Relaxed structures: In0.125Al0.375Ga0.5As/InP on In0.5Ga0.5As(001)

Each layer is strained to the substrate's lattice, and an alloy is one quasirandom cell.

Bulk In0.125Al0.375Ga0.5As, strained in its (001) plane (6 Al, 16 As, 8 Ga and 2 In atoms), relaxed in r2SCAN+rVV10:
32
Lattice="8.3 0 0 0 8.3 0 0 0 11.1167" pbc="T T T"
In 0.001 0 0.693
In 4.15 0.001 0.691
Ga 0.002 4.147 0.691
Al 4.15 4.147 0.686
As 2.076 4.149 2.083
As 6.225 4.151 2.084
As 2.075 -0.001 2.253
As 6.225 0.001 2.257
Ga 2.074 2.111 3.526
Ga 6.225 2.113 3.524
Ga 2.074 6.188 3.528
Al 6.225 6.192 3.522
As 0 2.089 4.889
As 4.15 2.088 4.892
As 4.151 6.211 4.889
As 8.299 6.21 4.885
Ga 0.002 0 6.255
Al 4.149 0 6.258
Ga 0.001 4.149 6.252
Ga 4.15 4.149 6.25
As 2.075 0.002 7.643
As 6.225 4.15 7.603
As 2.075 4.155 7.599
As 6.225 8.299 7.645
Ga 2.072 2.109 8.98
Al 6.226 2.104 8.98
Al 2.073 6.198 8.989
Al 6.226 6.195 8.984
As 4.151 2.169 10.334
As 8.299 2.168 10.336
As -0.001 6.129 10.334
As 4.151 6.127 10.333

A superlattice of the two layers (8 Al, 24 As, 12 Ga, 28 In and 24 P atoms), relaxed in r2SCAN:
96
Lattice="8.3 0 0 0 8.3 0 0 0 34.3795" pbc="T T T"
In 4.151 0.001 0.73
In 8.299 0.001 0.73
Ga 0 4.149 0.739
Al 4.152 4.148 0.726
As 2.078 4.151 2.118
As 6.222 4.156 2.121
As 2.074 0.001 2.285
As 6.225 0.003 2.292
Ga 2.075 2.112 3.553
Ga 6.225 2.116 3.552
Ga 2.074 6.191 3.554
Al 6.224 6.196 3.551
As 0 2.091 4.912
As 4.15 2.089 4.917
As 4.151 6.215 4.913
As 8.299 6.213 4.908
Ga 0.002 0.001 6.272
Al 4.149 0.001 6.276
Ga 0.001 4.152 6.268
Ga 4.15 4.151 6.266
As 2.075 4.157 7.612
As 6.225 4.152 7.616
As 2.075 0.003 7.655
As 6.225 0 7.657
Ga 2.073 2.111 8.987
Al 6.225 2.104 8.985
Al 2.073 6.201 8.994
Al 6.226 6.197 8.989
As 4.152 2.168 10.335
As 8.298 2.167 10.336
As 4.151 6.13 10.332
As 8.299 6.132 10.332
In 0 0 11.807
In 4.151 0.001 11.806
Ga 0 4.149 11.798
Al 4.151 4.149 11.794
As 2.077 4.15 13.182
As 6.223 4.154 13.185
As 2.075 8.299 13.363
As 6.225 8.299 13.37
Ga 2.073 2.116 14.626
Ga 6.226 2.119 14.625
Ga 2.074 6.183 14.63
Al 6.227 6.187 14.629
As 0 2.1 15.975
As 4.15 2.101 15.973
As 4.153 6.196 15.969
As 8.298 6.197 15.971
In 0.001 8.298 17.535
In 4.149 8.297 17.533
In 4.149 4.15 17.584
In 0.001 4.15 17.584
P 6.225 4.149 19.049
P 2.076 8.299 19.015
P 6.225 8.298 19.014
P 2.075 4.148 19.05
In 2.075 2.066 20.506
In 6.225 2.066 20.506
In 2.075 6.231 20.506
In 6.225 6.231 20.506
P 0 2.071 21.978
P 4.15 2.071 21.979
P 0 6.226 21.979
P 4.15 6.226 21.979
In 0 4.148 23.451
In 4.15 4.148 23.451
In 0 8.298 23.451
In 4.15 8.299 23.451
P 2.075 4.148 24.928
P 6.225 4.148 24.928
P 2.075 8.299 24.919
P 6.225 8.299 24.919
In 2.075 2.067 26.395
In 6.225 2.067 26.395
In 2.075 6.23 26.395
In 6.225 6.23 26.395
P 0 2.058 27.868
P 4.15 2.058 27.868
P 0 6.239 27.868
P 4.15 6.24 27.868
In 0 4.149 29.309
In 4.15 4.149 29.308
In 0 8.299 29.368
In 4.15 8.299 29.369
P 2.075 4.149 30.766
P 6.225 4.149 30.766
P 6.226 -0.001 30.858
P 2.074 8.299 30.858
In 2.074 2.116 32.282
In 6.226 2.117 32.283
In 2.074 6.182 32.283
In 6.226 6.182 32.283
P 0 2.181 33.762
P 4.149 2.181 33.762
P 0 6.119 33.763
P 4.15 6.118 33.764
